Relaxed surfaces of LaPd2Ge (Pnma)

Miller indices refer to the conventional cell with roughly a = 7.8 Å, b = 7.1 Å, c = 5.9 Å. A slab's termination, or an adsorbate's site, needn't be the most stable one. Unless it was free, the lattice is the bulk crystal's, which may come from another functional.

A (100) slab (4 Ge, 4 La and 8 Pd atoms), relaxed in r2SCAN:
16
Lattice="5.863 0 0 0 6.9659 0 0 0 22.8915" pbc="T T F"
La 1.021 1.741 8.042
Ge 1.86 5.224 8.426
Pd 3.291 0.341 9.076
Pd 3.291 3.142 9.076
Pd 0.637 3.844 10.191
Pd 0.637 6.605 10.191
Ge 4.983 1.741 10.416
La 3.822 5.224 11.086
La 2.041 1.741 11.806
Ge 0.879 5.224 12.476
Pd 5.226 0.361 12.701
Pd 5.226 3.122 12.701
Pd 2.572 3.824 13.816
Pd 2.572 6.625 13.816
Ge 4.003 1.741 14.465
La 4.842 5.224 14.849

A (100) slab with H added as an adsorbate (4 Ge, 1 H, 4 La and 8 Pd atoms), relaxed in r2SCAN with the first 8 atoms held:
17
Lattice="5.863 0 0 0 6.9659 0 0 0 22.8915" pbc="T T F"
La 1.021 1.741 6.792
Ge 1.86 5.224 7.176
Pd 3.291 0.341 7.826
Pd 3.291 3.142 7.826
Pd 0.637 3.844 8.941
Pd 0.637 6.605 8.941
Ge 4.983 1.741 9.166
La 3.822 5.224 9.836
La 2.042 1.757 10.565
Ge 0.883 5.2 11.203
Pd 5.257 0.352 11.457
Pd 5.243 3.125 11.49
Pd 2.604 3.853 12.605
Pd 2.546 6.593 12.561
Ge 3.889 1.712 13.173
La 4.878 5.294 13.601
H 4.646 1.604 14.557

A (100) slab with H added as an adsorbate (4 Ge, 1 H, 4 La and 8 Pd atoms), relaxed in r2SCAN with the first 8 atoms held:
17
Lattice="5.863 0 0 0 6.9659 0 0 0 22.8915" pbc="T T F"
La 1.021 1.741 6.792
Ge 1.86 5.224 7.176
Pd 3.291 0.341 7.826
Pd 3.291 3.142 7.826
Pd 0.637 3.844 8.941
Pd 0.637 6.605 8.941
Ge 4.983 1.741 9.166
La 3.822 5.224 9.836
La 2.012 1.742 10.564
Ge 0.955 5.225 11.174
Pd 5.248 0.345 11.478
Pd 5.248 3.139 11.479
Pd 2.587 3.852 12.799
Pd 2.588 6.597 12.799
Ge 3.901 1.742 13.11
La 5.018 5.225 13.653
H 2.064 5.224 13.945
